Relaxed crystal structures

BaCeF6 (Cmme), relaxed in r2SCAN+U:
{"group": "Cmme", "cell": {"a": 8.075, "b": 11.814, "c": 5.605}, "sites": [["Ce", "4a", 0.25, 0, 0], ["Ba", "4g", 0, 0.25, 0.4451], ["F", "8m", 0, 0.0704, 0.1652], ["F", "16o", 0.3053, 0.1323, 0.2602]]}

CeZnF6 (R-3), relaxed in r2SCAN+U:
{"group": "R-3", "cell": {"a": 5.405, "c": 14.704}, "sites": [["Ce", "3a", 0, 0, 0], ["Zn", "3b", 0, 0, 0.5], ["F", "18f", 0.298, 0.3493, 0.0861]]}

CeZnF6 (Fm-3m), relaxed in r2SCAN+U:
{"group": "Fm-3m", "cell": {"a": 8.354}, "sites": [["Ce", "4a", 0, 0, 0], ["Zn", "4b", 0.5, 0.5, 0.5], ["F", "24e", 0.2594, 0, 0]]}

CeNiF6 (R-3), relaxed in r2SCAN+U:
{"group": "R-3", "cell": {"a": 5.338, "c": 14.627}, "sites": [["Ce", "3a", 0, 0, 0], ["Ni", "3b", 0, 0, 0.5], ["F", "18f", 0.305, 0.3516, 0.0867]]}

CeMgF6 (R-3), relaxed in r2SCAN+U:
{"group": "R-3", "cell": {"a": 5.491, "c": 14.483}, "sites": [["Ce", "3a", 0, 0, 0], ["Mg", "3b", 0, 0, 0.5], ["F", "18f", 0.2812, 0.3507, 0.0869]]}

CeAlF6 (R-3), relaxed in r2SCAN+U:
{"group": "R-3", "cell": {"a": 5.314, "c": 14.379}, "sites": [["Ce", "3a", 0, 0, 0], ["Al", "3b", 0, 0, 0.5], ["F", "18f", 0.3197, 0.3833, 0.0936]]}

CeCoF6 (R-3), relaxed in r2SCAN+U:
{"group": "R-3", "cell": {"a": 5.493, "c": 14.536}, "sites": [["Ce", "3a", 0, 0, 0], ["Co", "3b", 0, 0, 0.5], ["F", "18f", 0.2917, 0.3472, 0.0866]]}

CeSnF7 (P21), relaxed in r2SCAN+U:
{"group": "P2_1", "cell": {"a": 6.224, "b": 5.806, "c": 8.415, "beta": 102.17}, "sites": [["Ce", "2a", 0.1615, 0, 0.1882], ["Sn", "2a", 0.3082, -0.0098, 0.7233], ["F", "2a", 0.0581, 0.2021, 0.7102], ["F", "2a", 0.0614, 0.3239, 0.0266], ["F", "2a", 0.1125, 0.7193, 0.7103], ["F", "2a", 0.2614, 0.9976, 0.4854], ["F", "2a", 0.3616, 0.9824, 0.9624], ["F", "2a", 0.4476, 0.2732, 0.2738], ["F", "2a", 0.4756, 0.7437, 0.2606]]}

CeMgF6 (P42/m), relaxed in r2SCAN+U:
{"group": "P4_2/m", "cell": {"a": 4.941, "c": 8.101}, "sites": [["Ce", "2e", 0, 0, 0.25], ["Mg", "2b", 0.5, 0.5, 0], ["F", "4j", 0.1813, 0.2198, 0], ["F", "8k", 0.3128, 0.738, 0.1593]]}

CeMgF6 (P21/c), relaxed in r2SCAN+U:
{"group": "P2_1/n", "cell": {"a": 5.609, "b": 5.789, "c": 8.065, "beta": 90.02}, "sites": [["Ce", "2a", 0, 0, 0], ["Mg", "2d", 0, 0, 0.5], ["F", "4e", 0.0863, 0.0152, 0.2618], ["F", "4e", 0.6932, 0.2198, 0.0429], ["F", "4e", 0.2179, 0.3031, 0.9569]]}
